Relaxed structures from a DFT study of the reaction Si-O + H2O → Si-OH + H-O of one molecule with one Si-O bond in organosilicate glass (SiCOH) with one methyl group to three Si (modelled as Si30C10O55H30)

They can include metastable forms, forms that only their symmetry keeps from distorting, and reference structures, such as a clean host or a free molecule. Many lattices were held, and may come from another functional. Learned potentials proposed many of the starting structures, and made any amorphous part.

A cell of the film with the gas or its products, at a minimum along the reaction's path (10 C, 32 H, 56 O and 30 Si atoms), relaxed in r2SCAN+rVV10:
128
Lattice="11.9381 -0.1924 -0.2767 -0.1928 12.2302 -0.2485 -0.2786 -0.251 11.684" pbc="T T T"
Si 3.639 7.617 -0.24
O 3.129 9.154 -0.188
C 9.107 9.878 -0.166
O 5.779 3.163 0.069
O 3.314 4.154 0.077
O 1.462 11.144 0.061
Si 4.214 2.826 0.3
O 0.753 4.657 0.288
O 2.466 6.639 0.272
Si 7.388 10.293 0.303
H -0.019 1.46 0.459
O 4.955 7.395 0.657
H 9.762 9.98 0.701
O 7.715 4.77 0.823
Si 2.224 5.115 0.8
O 10.313 5.206 0.855
O 7.317 11.718 1.116
H 1.482 1.99 1.225
C 0.605 1.35 1.35
O 6.818 9.173 1.338
Si 0.933 11.851 1.414
H 9.485 2.208 1.495
Si 9.06 4.637 1.723
O 11.651 10.739 1.723
O 4.054 2.406 1.883
H -0.028 7.771 1.889
Si 5.785 8.049 1.854
H 0.045 1.731 2.209
C 9.378 2.927 2.315
H 1.579 8.361 2.359
C 2.325 5.019 2.635
O 6.607 6.894 2.587
O 2.084 11.843 2.588
Si 6.754 -0.068 2.713
O 6.388 1.493 2.668
C 0.543 8.242 2.697
O 5.197 11.307 2.686
H 8.543 2.598 2.941
H 10.291 2.903 2.92
O 4.717 8.709 2.888
H 2.152 3.993 2.975
H 3.312 5.33 2.995
O 8.852 5.598 3.021
Si 5.089 2.358 3.113
H 1.575 5.663 3.1
Si -0.203 9.837 3.206
O 10.206 9.429 3.419
O 5.616 3.836 3.522
H 0.552 7.566 3.56
Si 7.685 6.484 3.7
Si 4.787 10.098 3.694
O 7.503 11.922 3.786
Si 2.077 11.351 4.139
O 4.401 1.693 4.418
O 8.355 7.781 4.361
O 3.369 10.398 4.38
O 0.704 10.531 4.396
Si 9.436 8.904 4.729
O 5.98 9.994 4.803
O 6.901 5.696 4.871
Si 6.017 4.359 5.012
Si 7.265 10.943 5.073
H 8.39 1.355 5.252
H 10.112 5.274 5.288
O 2.381 0.374 5.416
O 8.617 10.14 5.368
O 6.907 3.191 5.701
Si 3.665 1.286 5.797
O 4.635 4.665 5.808
O 10.505 8.371 5.794
O 8.8 1.83 5.997
C 10.042 5.584 6.336
O 7.007 11.85 6.365
H 9.379 1.226 6.482
O 3.193 2.597 6.614
H 8.986 5.734 6.585
O 0.662 7.057 6.562
O 4.671 0.414 6.718
Si 11.014 7.104 6.659
Si 3.626 4.118 6.96
H 10.409 4.759 6.958
O 2.276 5.005 7.054
Si 7.547 2.957 7.224
H 7.425 9.054 7.342
Si 6.061 0.31 7.536
Si 1.828 6.489 7.532
O 3.15 7.437 7.478
O 7.006 4.41 7.823
O 6.621 1.773 7.898
O 8.962 2.932 8.093
O 5.613 6.589 8.192
O 10.92 7.544 8.232
H 2.172 9.674 8.335
H 8.456 10.095 8.332
O 4.422 4.215 8.374
C 7.612 9.402 8.361
Si 4.37 7.572 8.546
O 4.84 9.104 8.625
O 5.682 11.6 8.584
Si 5.808 5.043 8.67
H 1.172 11.05 8.807
H 7.92 8.521 8.936
O 1.189 6.479 9.037
Si 6.061 10.086 9.081
C 2.022 10.427 9.114
H 2.911 11.061 9.137
H 8.867 0.224 9.393
H 10.6 0.605 9.484
Si 9.167 2.621 9.678
Si -0.053 7.289 9.736
H 3.613 1.54 9.82
C 9.616 0.846 9.899
O 3.79 7.018 9.94
O 6.15 4.974 10.247
O 10.324 3.6 10.26
O 7.787 2.888 10.49
O 11.074 6.131 10.457
O 0.423 8.596 10.555
O 6.114 10.135 10.704
H 9.224 10.277 10.732
Si 1.623 9.694 10.752
C 3.448 1.218 10.856
H 4.072 0.335 11.035
H 9.609 0.563 10.957
H 2.401 0.925 10.956
Si 6.714 3.827 11.246
Si 10.958 4.719 11.233
H 8.894 8.592 11.163

A cell of the film with the gas or its products, at a minimum along the reaction's path (10 C, 32 H, 56 O and 30 Si atoms), relaxed in r2SCAN+rVV10:
128
Lattice="11.9381 -0.1924 -0.2767 -0.1928 12.2302 -0.2485 -0.2786 -0.251 11.684" pbc="T T T"
C 9.101 9.718 -0.161
Si 3.527 7.662 -0.131
O 2.978 9.183 -0.021
H 11.875 1.328 0.084
O 5.786 3.118 0.111
O 3.329 4.14 0.144
O 1.262 11.137 0.062
O 0.747 4.568 0.155
O 2.38 6.607 0.273
Si 7.406 10.225 0.314
Si 4.222 2.812 0.404
H 9.746 9.738 0.72
Si 2.16 5.072 0.782
O 10.311 5.101 0.763
O 4.805 7.424 0.811
O 7.712 4.74 0.875
H 1.426 2.041 1.15
O 7.406 11.652 1.121
C 0.531 1.425 1.273
O 6.781 9.118 1.33
Si 0.811 11.929 1.401
H 9.396 2.214 1.7
Si 9.088 4.656 1.738
H 11.62 7.684 1.695
O 11.528 10.866 1.771
Si 5.747 8.046 1.943
O 4.107 2.471 2.008
H -0.029 1.832 2.119
H 1.338 8.413 2.312
C 9.389 3 2.465
O 2.013 11.919 2.53
O 6.455 1.453 2.617
C 2.135 4.983 2.619
O 6.564 6.846 2.62
Si 6.838 -0.104 2.705
C 0.327 8.337 2.729
O 5.26 11.299 2.673
O 8.94 5.76 2.935
H 10.35 2.972 2.989
H 1.954 3.957 2.956
H 3.091 5.316 3.041
H 1.344 5.62 3.026
Si 11.623 9.783 2.982
O 4.807 8.736 3.072
Si 5.21 2.326 3.168
H 8.605 2.747 3.186
O 10.11 9.653 3.539
O 5.821 3.76 3.611
H 0.378 7.67 3.597
Si 7.731 6.535 3.678
Si 4.81 10.185 3.768
O 7.579 11.884 3.768
Si 2.047 11.444 4.082
O 11.693 1.356 4.279
O 8.284 7.901 4.318
O 3.345 10.511 4.333
O 0.686 10.626 4.399
O 4.563 1.648 4.492
H 10.89 0.905 4.572
Si 9.346 9.008 4.798
O 7.085 5.664 4.882
O 5.913 10.219 4.968
Si 6.215 4.327 5.075
H 0.45 1.287 5.178
H 10.166 5.262 5.222
Si 7.264 11.11 5.157
O 2.369 0.487 5.353
O 8.527 10.191 5.537
Si 3.69 1.314 5.812
O 7.137 3.207 5.849
O 10.434 8.374 5.788
O 4.832 4.638 5.875
C 10.108 5.55 6.277
O 0.668 7.129 6.513
O 7.209 -0.069 6.603
O 3.244 2.663 6.587
H 9.053 5.645 6.551
Si 11.009 7.112 6.614
O 4.577 0.39 6.802
Si 3.683 4.182 6.936
H 10.533 4.73 6.868
O 2.356 5.107 6.9
H 7.361 9.039 7.348
Si 7.347 3.077 7.46
Si 1.832 6.537 7.472
O 3.125 7.524 7.523
Si 5.998 0.401 7.578
O 6.327 1.928 8.01
O 8.828 2.753 8.03
O 6.944 4.539 8.018
O 10.903 7.521 8.193
O 5.551 6.696 8.343
H 8.442 10.047 8.317
O 4.343 4.326 8.421
C 7.577 9.382 8.363
H 2.151 9.695 8.4
Si 4.298 7.69 8.631
O 5.748 11.65 8.603
O 4.786 9.214 8.658
Si 5.693 5.156 8.825
H 7.862 8.495 8.937
H 1.129 11.05 8.878
O 1.168 6.432 8.965
Si 6.065 10.124 9.099
C 1.978 10.428 9.191
H 2.857 11.073 9.248
H 8.652 0.176 9.536
H 10.402 0.458 9.536
Si 9.101 2.554 9.651
Si -0.072 7.236 9.686
C 9.453 0.78 9.977
H 3.658 1.413 9.98
O 3.704 7.175 10.031
O 10.303 3.528 10.131
O 7.74 2.985 10.431
O 6.014 5.021 10.398
O 11.047 6.053 10.373
O 0.386 8.53 10.534
O 6.136 10.147 10.72
Si 1.516 9.684 10.809
H 9.274 10.128 10.777
C 3.442 1.156 11.024
H 9.474 0.568 11.051
H 2.383 0.9 11.096
Si 10.942 4.631 11.131
H 8.827 8.448 11.121
H 4.031 0.267 11.277
Si 6.678 3.841 11.302

A cell of the film with the gas or its products, at a minimum along the reaction's path (10 C, 32 H, 56 O and 30 Si atoms), relaxed in r2SCAN+rVV10:
128
Lattice="11.9381 -0.1924 -0.2767 -0.1928 12.2302 -0.2485 -0.2786 -0.251 11.684" pbc="T T T"
H 9.126 8.852 -0.359
Si 11.251 4.927 -0.24
O 3.14 9.104 -0.182
C 9.035 9.925 -0.151
O 3.226 4.06 -0.002
O 5.736 3.226 0.052
O 2.502 6.573 0.119
O 1.457 11.084 0.137
Si 4.187 2.772 0.182
Si 7.277 10.339 0.158
H -0.024 1.405 0.519
O 0.754 4.687 0.584
O 4.931 7.31 0.705
H 9.639 10.141 0.734
O 7.697 4.83 0.773
Si 2.299 5.114 0.814
O 7.07 11.797 0.885
O 10.281 5.307 0.998
O 6.673 9.248 1.201
H 1.474 1.903 1.314
C 0.581 1.28 1.419
H 9.561 2.252 1.397
Si 0.899 11.78 1.489
O 3.997 2.245 1.724
Si 8.992 4.651 1.746
Si 5.763 8.084 1.831
O 11.623 10.649 1.789
H 0.142 7.712 1.868
C 9.306 2.905 2.236
H 0.015 1.67 2.271
H 1.708 8.377 2.386
Si 6.666 -0.089 2.591
C 2.636 5.172 2.616
O 6.705 7.035 2.578
O 6.32 1.481 2.708
H 8.411 2.488 2.711
C 0.674 8.19 2.697
O 5.107 11.317 2.665
O 2.04 11.779 2.668
H 3.632 5.565 2.83
O 4.704 8.712 2.89
Si 4.954 2.301 3.016
H 10.135 2.871 2.952
H 2.558 4.178 3.068
O 8.731 5.489 3.112
H 1.905 5.819 3.106
Si -0.178 9.718 3.246
O 5.388 3.832 3.36
O 10.253 9.164 3.445
H 0.701 7.493 3.543
O 7.566 11.755 3.485
Si 4.771 10.104 3.699
Si 7.619 6.461 3.759
Si 2.049 11.279 4.216
O 4.175 1.689 4.287
O 3.366 10.352 4.433
O 0.689 10.429 4.46
O 8.36 7.644 4.551
O 6.677 5.648 4.795
Si 9.438 8.818 4.79
O 6.006 10.038 4.762
Si 5.675 4.388 4.859
Si 7.332 10.98 4.892
H 8.568 2.588 5.122
O 8.636 10.133 5.259
H 10.144 5.303 5.356
O 2.355 0.295 5.501
O 4.289 4.804 5.6
Si 3.619 1.285 5.748
O 6.306 3.147 5.683
O 10.47 8.403 5.946
O 8.746 2.701 6.064
O 7.289 -0.195 6.323
C 10.054 5.599 6.406
O 4.742 0.499 6.601
O 3.137 2.597 6.562
H 8.993 5.721 6.643
O 0.65 7.074 6.661
Si 11.003 7.118 6.77
Si 7.386 3.002 6.94
Si 3.539 4.13 6.883
H 10.426 4.771 7.018
O 2.178 4.942 7.204
H 7.54 8.942 7.218
Si 6.167 0.355 7.349
O 3.179 7.345 7.465
Si 1.816 6.472 7.608
O 7.177 4.417 7.723
O 6.741 1.789 7.83
H 9.831 2.52 7.756
O 5.693 6.567 8.088
O 4.548 4.192 8.162
C 7.708 9.347 8.22
H 8.536 10.058 8.162
O 5.824 11.564 8.337
O 9.172 2.831 8.389
O 10.916 7.508 8.356
O 4.905 9.086 8.392
H 2.068 9.514 8.407
Si 5.911 5.019 8.534
Si 4.448 7.55 8.456
H 8.028 8.508 8.849
H 1.064 10.901 8.828
Si 6.134 10.051 8.865
O 1.239 6.525 9.131
H 2.806 10.934 9.142
C 1.918 10.297 9.156
H 3.613 1.579 9.636
H 8.771 0.118 9.682
H 10.524 0.345 9.837
Si -0.055 7.227 9.849
O 3.959 7.077 9.914
Si 9.232 2.458 9.988
O 6.208 4.917 10.118
C 9.552 0.665 10.225
O 11.091 5.965 10.48
O 6.108 10.103 10.487
O 7.771 2.821 10.555
C 3.515 1.201 10.66
O 10.363 3.396 10.666
O 0.367 8.511 10.735
H 9.194 10.213 10.689
H 4.21 0.362 10.779
H 2.497 0.824 10.792
Si 1.577 9.618 10.832
Si 6.703 3.834 11.218
H 9.485 0.373 11.277
Si 3.41 7.333 11.399

A cell of the film after the reaction (10 C, 32 H, 56 O and 30 Si atoms), relaxed in r2SCAN+rVV10:
128
Lattice="11.9381 -0.1924 -0.2767 -0.1928 12.2302 -0.2485 -0.2786 -0.251 11.684" pbc="T T T"
C 9.034 9.97 -0.198
O 5.995 3.138 0.035
Si 11.457 4.718 -0.006
Si 4.399 2.824 0.146
O 3.565 4.217 0.102
O 1.22 10.923 0.096
O 2.483 6.576 0.205
Si 7.296 10.375 0.212
H 11.283 0.766 0.42
O 1 4.495 0.715
O 7.962 4.818 0.659
O 4.894 7.443 0.695
H 9.658 10.068 0.695
H 0.94 1.691 0.91
Si 2.49 5.112 0.924
O 7.173 11.813 0.986
O 10.543 5.219 1.229
O 6.729 9.263 1.258
C 0.202 1.028 1.373
Si 0.711 11.605 1.473
O 4.134 2.187 1.633
H 9.336 2.203 1.68
Si 9.116 4.665 1.812
Si 5.742 8.142 1.853
O 11.542 10.402 1.853
H 11.8 1.313 2.02
H 0.093 7.443 2.258
C 9.271 2.959 2.468
H 1.662 8.237 2.539
O 6.603 7.023 2.6
O 1.91 11.714 2.595
Si 6.743 -0.065 2.678
C 2.765 5.242 2.73
O 5.157 11.365 2.702
O 6.402 1.501 2.776
O 4.694 8.782 2.912
Si 5.004 2.285 2.982
O 8.769 5.67 3.037
H 3.677 5.783 2.988
C 0.672 8.043 2.968
H 8.417 2.71 3.104
H 10.172 2.889 3.087
H 2.802 4.255 3.199
H 1.917 5.777 3.164
O 5.384 3.837 3.303
Si -0.2 9.593 3.401
O 7.591 11.761 3.608
Si 7.592 6.498 3.745
O 10.253 9.072 3.667
Si 4.768 10.167 3.731
H 0.817 7.457 3.883
O 4.159 1.704 4.227
Si 1.991 11.304 4.17
O 3.341 10.434 4.409
O 0.675 10.426 4.522
O 8.227 7.687 4.617
Si 5.706 4.357 4.802
O 6.741 5.58 4.767
O 5.967 10.076 4.833
H 10.335 5.495 4.901
Si 9.353 8.786 4.963
Si 7.306 10.998 5.01
O 2.277 0.371 5.394
O 8.596 10.134 5.406
O 6.329 3.074 5.577
O 4.357 4.793 5.592
Si 3.579 1.295 5.679
C 10.242 5.437 5.99
H 9.182 5.299 6.227
O 10.283 8.293 6.184
H 10.79 4.546 6.312
O 7.227 -0.198 6.456
O 4.655 0.438 6.53
O 3.161 2.609 6.525
O 8.706 2.591 6.512
O 0.633 7.141 6.721
Si 3.541 4.147 6.844
Si 10.955 6.937 6.758
Si 7.204 2.953 6.939
H 9.387 2.94 7.123
O 2.165 4.966 7.072
H 7.421 9.03 7.288
Si 6.02 0.337 7.391
O 3.171 7.346 7.488
Si 1.817 6.462 7.595
O 7.089 4.383 7.713
O 6.483 1.816 7.867
O 5.687 6.59 8.128
O 4.479 4.247 8.177
H 8.42 10.137 8.241
C 7.598 9.418 8.295
H 1.921 9.514 8.327
O 10.764 6.952 8.389
O 5.635 11.575 8.396
H 9.221 0.689 8.479
Si 4.416 7.536 8.513
O 4.82 9.085 8.542
O 9.941 3.601 8.595
Si 5.867 5.032 8.56
H 9.918 4.564 8.681
H 0.764 10.778 8.752
H 7.925 8.568 8.903
Si 6.028 10.096 8.967
O 1.267 6.389 9.127
C 1.667 10.256 9.091
H 2.485 10.982 9.122
H 10.792 0.655 9.305
C 9.734 0.911 9.421
H 3.702 1.853 9.534
Si 9.509 2.668 9.887
Si -0.079 6.947 9.863
O 3.917 6.975 9.935
O 6.23 4.904 10.128
H 9.304 0.273 10.2
O 7.966 2.922 10.322
C 3.586 1.403 10.526
H 4.196 0.494 10.562
O 11.223 5.651 10.572
O 0.225 8.337 10.631
O 6.054 10.19 10.588
H 2.536 1.12 10.655
Si 1.379 9.511 10.746
H 9.18 10.361 10.709
O 10.477 3.129 11.101
Si 6.895 3.82 11.145
H 8.839 8.683 11.139
Si 3.355 7.34 11.394
O 2.727 8.827 11.371

A cell of the film after the gas was taken out (10 C, 30 H, 55 O and 30 Si atoms), relaxed in r2SCAN+rVV10:
125
Lattice="11.9381 -0.1924 -0.2767 -0.1928 12.2302 -0.2485 -0.2786 -0.251 11.684" pbc="T T T"
Si 3.552 7.648 -0.17
C 9.117 9.701 -0.19
O 3.004 9.169 -0.05
O 1.281 11.12 0.022
O 5.802 3.096 0.058
O 3.349 4.123 0.106
O 0.765 4.548 0.152
O 2.396 6.591 0.209
Si 7.417 10.201 0.275
H 0.025 1.534 0.35
Si 4.242 2.797 0.369
Si 2.189 5.064 0.745
O 10.322 5.086 0.726
H 9.755 9.723 0.696
O 4.812 7.39 0.791
O 7.728 4.694 0.859
O 7.406 11.627 1.08
H 1.482 2.026 1.215
C 0.585 1.406 1.279
O 6.79 9.091 1.285
Si 0.851 11.895 1.374
H 11.715 7.677 1.637
H 9.469 2.194 1.696
Si 9.11 4.636 1.711
O 11.553 10.859 1.748
Si 5.765 8.02 1.911
O 4.136 2.469 1.977
H -0.02 1.798 2.103
H 1.416 8.441 2.28
C 9.438 2.987 2.452
O 2.05 11.87 2.501
O 6.475 1.43 2.579
C 2.198 5.004 2.584
O 6.59 6.822 2.583
O 5.269 11.276 2.65
Si 6.848 -0.13 2.67
C 0.402 8.337 2.683
H 2.059 3.979 2.942
O 8.963 5.738 2.907
H 10.398 2.995 2.979
H 3.151 5.372 2.982
H 1.397 5.624 2.997
O 4.834 8.709 3.047
Si 11.659 9.762 2.95
Si 5.242 2.315 3.137
H 8.66 2.721 3.174
H 0.458 7.663 3.546
O 10.144 9.601 3.491
O 5.865 3.746 3.575
Si 7.753 6.518 3.648
Si 4.834 10.157 3.747
O 7.596 11.854 3.723
Si 2.078 11.416 4.065
O 8.306 7.882 4.286
O 3.365 10.465 4.315
O 0.705 10.613 4.373
O 4.596 1.651 4.465
Si 9.377 8.984 4.761
O 7.11 5.651 4.856
O 5.943 10.195 4.941
Si 6.249 4.307 5.044
Si 7.297 11.089 5.119
H 10.186 5.235 5.197
O 2.411 0.469 5.305
O 8.562 10.171 5.495
Si 3.717 1.295 5.777
O 7.181 3.193 5.814
O 4.866 4.61 5.846
O 10.462 8.349 5.754
C 10.131 5.53 6.25
H 9.076 5.633 6.523
O 0.697 7.101 6.48
O 7.245 -0.089 6.564
O 3.278 2.639 6.567
Si 11.039 7.088 6.581
O 4.612 0.369 6.761
H 10.549 4.712 6.85
Si 3.718 4.157 6.91
O 2.39 5.083 6.87
H 7.408 9.02 7.313
Si 7.384 3.059 7.425
Si 1.865 6.514 7.439
Si 6.033 0.383 7.536
O 3.158 7.5 7.486
O 6.361 1.911 7.969
O 8.863 2.734 8.001
O 6.98 4.52 7.984
O 10.935 7.496 8.16
O 5.588 6.678 8.309
C 7.617 9.367 8.328
H 8.482 10.033 8.284
O 4.378 4.311 8.394
H 2.186 9.677 8.366
Si 4.334 7.675 8.588
O 4.824 9.198 8.596
O 5.784 11.635 8.564
Si 5.731 5.139 8.793
H 1.182 11.046 8.839
O 1.204 6.412 8.932
H 7.9 8.482 8.907
Si 6.099 10.107 9.053
C 2.019 10.412 9.156
H 2.908 11.044 9.218
H 8.697 0.153 9.52
H 10.445 0.444 9.499
Si 9.136 2.534 9.62
Si -0.037 7.215 9.652
C 9.499 0.764 9.949
H 3.677 1.379 9.958
O 3.745 7.176 9.997
O 10.337 3.511 10.1
O 11.085 6.034 10.345
O 7.776 2.962 10.404
O 6.059 5.005 10.366
O 0.416 8.515 10.494
O 6.153 10.119 10.675
Si 1.546 9.668 10.77
H 9.292 10.114 10.751
H 9.532 0.555 11.024
C 3.449 1.136 11.002
H 2.385 0.899 11.066
Si 10.968 4.615 11.103
H 8.85 8.432 11.091
H 4.021 0.239 11.267
Si 6.707 3.813 11.268

A cell of the film with the gas or its products, at a minimum along the reaction's path (10 C, 32 H, 56 O and 30 Si atoms), relaxed in r2SCAN+rVV10:
128
Lattice="11.9512 -0.0943 0.067 -0.0942 12.1278 0.0674 0.0664 0.0679 11.9111" pbc="T T T"
O 2.649 5.898 0.049
Si 2.779 2.399 0.125
Si 9.544 11.769 0.236
O 2.999 10.656 0.344
O 8.774 3.617 0.543
Si 8.398 5.207 0.533
C 7.854 11.136 0.537
O 9.785 6.065 0.719
O 3.494 1.087 0.753
H 7.869 10.089 0.852
O 0.379 6.85 1.205
O 1.869 3.051 1.274
H 7.338 11.738 1.292
O 11.564 4.289 1.415
Si 2.785 11.827 1.441
O 10.538 11.544 1.518
O 1.186 12.036 1.627
Si 11.071 5.801 1.661
H 6.302 5.005 1.761
C 7.229 5.573 1.897
H 6.976 6.637 1.917
O 11.559 1.809 2.035
Si 0.485 3.243 2.053
Si 11.798 0.229 2.213
H 7.665 5.3 2.864
H 4.619 11.131 2.936
H 4.299 2.601 3.003
H 9.806 8.645 2.973
C 3.539 11.283 3.022
H 5.326 1.171 3.179
O 10.635 5.977 3.208
H 3.088 10.317 3.278
H 8.68 10.985 3.268
H 6.007 2.78 3.43
H 11.525 8.496 3.366
H 10.728 10.055 3.514
C 5.115 2.16 3.587
O 0.853 3.614 3.573
C 10.59 8.986 3.657
O 11.77 -0.071 3.798
H 8.144 0.406 3.787
H 5.501 5.947 3.757
H 3.338 11.97 3.848
H 7.062 11.069 3.977
C 8.085 11.456 4.054
H 4.801 7.315 4.622
O 2.708 5.073 4.714
Si 10.558 5.695 4.802
C 5.249 6.324 4.75
Si 1.263 4.385 4.926
O 10.779 2.051 5.09
O 9.618 4.407 5.117
Si 11.405 0.559 5.239
O 0.114 5.477 5.267
H 6.179 6.436 5.317
Si 4.741 2.18 5.388
Si 10.19 8.608 5.408
O 9.928 6.991 5.54
Si 4.084 5.196 5.594
Si 8.739 11.105 5.744
O 3.294 1.519 5.778
O 8.295 2.233 5.862
Si 9.725 2.986 5.891
O 4.735 3.732 5.865
O 8.901 9.484 5.948
O 10.228 11.729 6
O 0.802 0.735 6.056
O 1.383 3.326 6.146
O 5.849 1.345 6.225
H 4.454 9.02 6.35
O 11.466 8.986 6.341
Si 1.895 1.833 6.523
Si 7.357 1.282 6.798
O 7.759 11.856 6.817
O 3.688 5.772 7.047
H 4.295 10.676 6.959
C 4.451 9.633 7.257
O 10.227 3.196 7.411
O 1.669 9.26 7.713
H 5.44 9.557 7.72
Si 0.057 9.199 7.777
H 5.821 6.742 8.024
O 2.05 1.745 8.131
O 1.265 6.022 8.056
H 7.577 6.498 8.08
O 7.438 1.859 8.29
Si 2.853 6.065 8.37
Si 3.134 9.092 8.406
O 11.426 10.419 8.582
C 6.692 6.735 8.683
O 11.495 7.839 8.725
Si 10.665 3.712 8.875
O 10.744 5.332 8.884
O 3.273 7.537 8.891
H 5.082 0.531 8.96
Si 0.028 6.442 9.024
H 6.84 7.735 9.103
H 4.144 2.007 9.171
O 0.195 3.282 9.193
Si 1.076 1.95 9.413
O 6.364 4.007 9.433
O 0.049 0.716 9.536
Si 6.541 2.39 9.548
O 3.188 4.994 9.534
C 4.98 1.433 9.571
O 3.179 9.956 9.782
O 9.608 3.217 9.968
Si 6.53 5.515 10.038
Si 11.61 11.199 9.98
H 4.739 1.109 10.585
O 0.535 6.425 10.559
H 9.037 7.719 10.614
H 9.272 9.246 10.597
O 1.955 2.056 10.753
O 8.605 8.567 10.783
O 0.858 10.668 10.786
O 10.246 11.07 10.844
O 7.421 2.097 10.891
O 7.853 5.633 10.984
O 5.227 5.793 11.012
Si 3.765 5.114 11.052
Si 2.261 9.942 11.11
Si 8.917 2.577 11.281
H 7.341 11.256 11.52
O 3.922 3.604 11.634
O 1.943 8.444 11.607
O 9.749 1.303 11.783
Si 1.422 6.942 11.81

A cell of the film with the gas or its products, at a minimum along the reaction's path (10 C, 32 H, 56 O and 30 Si atoms), relaxed in r2SCAN+rVV10:
128
Lattice="11.9512 -0.0943 0.067 -0.0942 12.1278 0.0674 0.0664 0.0679 11.9111" pbc="T T T"
O 2.647 5.827 0.081
Si 2.806 2.339 0.162
Si 9.575 11.705 0.265
O 3.013 10.605 0.394
O 8.808 3.558 0.585
Si 8.413 5.143 0.585
C 7.899 11.049 0.603
O 3.525 1.036 0.804
O 9.787 6.018 0.783
H 7.941 10.02 0.976
O 0.388 6.795 1.242
O 1.879 2.995 1.294
H 7.377 11.665 1.341
O 11.576 4.235 1.454
O 10.598 11.477 1.524
Si 2.827 11.773 1.496
Si 11.083 5.748 1.707
O 1.234 11.988 1.716
H 6.32 4.913 1.811
C 7.246 5.478 1.961
H 6.989 6.54 2.012
O 11.583 1.753 2.083
Si 0.505 3.192 2.088
Si 11.827 0.173 2.254
H 7.682 5.181 2.922
H 4.7 11.103 2.948
H 4.326 2.618 3.046
H 9.793 8.558 3.017
C 3.619 11.226 3.057
H 5.33 1.17 3.19
O 10.658 5.924 3.258
H 3.198 10.246 3.311
H 8.724 10.998 3.305
H 11.523 8.457 3.369
H 6.038 2.762 3.468
H 10.693 10 3.504
C 5.137 2.154 3.618
O 0.887 3.574 3.603
C 10.585 8.932 3.673
H 8.163 0.4 3.844
H 5.536 5.9 3.809
H 3.417 11.899 3.895
O 11.652 11.99 3.903
H 7.101 11.046 4.004
C 8.117 11.448 4.093
H 4.819 7.27 4.657
O 2.74 5.027 4.759
C 5.275 6.285 4.797
Si 10.589 5.654 4.853
Si 1.292 4.339 4.962
O 10.809 2.013 5.119
O 9.645 4.371 5.183
Si 11.425 0.518 5.273
O 0.146 5.43 5.309
Si 4.766 2.149 5.419
H 6.2 6.41 5.37
Si 10.222 8.572 5.436
Si 4.112 5.158 5.643
O 9.968 6.957 5.588
O 3.323 1.48 5.802
Si 8.771 11.074 5.774
O 8.327 2.185 5.899
Si 9.759 2.94 5.936
O 4.761 3.693 5.921
O 8.933 9.455 5.974
O 0.834 0.688 6.069
O 10.244 11.712 6.066
O 5.878 1.302 6.244
O 1.406 3.277 6.179
O 11.504 8.972 6.35
Si 1.923 1.785 6.549
H 4.594 8.917 6.478
Si 7.376 1.251 6.833
O 7.778 11.811 6.862
H 4.376 10.586 7.035
O 3.715 5.742 7.093
C 4.527 9.552 7.367
O 10.264 3.118 7.457
O 1.713 9.194 7.727
Si 0.1 9.143 7.79
H 5.483 9.499 7.899
H 5.872 6.659 8.049
O 1.289 5.948 8.098
O 2.078 1.688 8.157
H 7.628 6.431 8.156
O 7.454 1.818 8.325
Si 2.873 6.006 8.418
Si 3.16 9.028 8.463
H 7.709 10.782 8.508
O 11.474 10.353 8.619
C 6.725 6.668 8.732
O 11.521 7.772 8.704
Si 10.698 3.645 8.92
O 10.772 5.263 8.915
Si 0.045 6.387 9.049
O 3.276 7.476 8.964
H 5.202 0.383 9.094
H 4.189 1.831 9.136
H 6.848 7.684 9.125
O 0.225 3.211 9.245
O 7.669 10.24 9.312
Si 1.112 1.882 9.449
O 6.366 3.943 9.49
O 0.094 0.642 9.573
C 5.026 1.327 9.622
Si 6.559 2.327 9.599
O 3.211 4.923 9.57
H 8.57 10.261 9.669
O 3.163 9.909 9.828
O 9.636 3.151 10.009
Si 11.633 11.129 10.021
Si 6.54 5.455 10.09
H 4.746 1.065 10.643
O 0.543 6.397 10.588
O 2.002 1.98 10.782
O 10.244 11.025 10.847
O 7.448 2.038 10.934
O 0.851 10.597 10.866
Si 3.778 5.053 11.091
O 7.847 5.571 11.051
O 5.233 5.747 11.054
Si 2.267 9.885 11.168
Si 8.943 2.517 11.324
H 7.38 11.115 11.589
O 3.948 3.546 11.677
O 1.974 8.385 11.672
O 9.767 1.242 11.833
Si 1.432 6.887 11.847
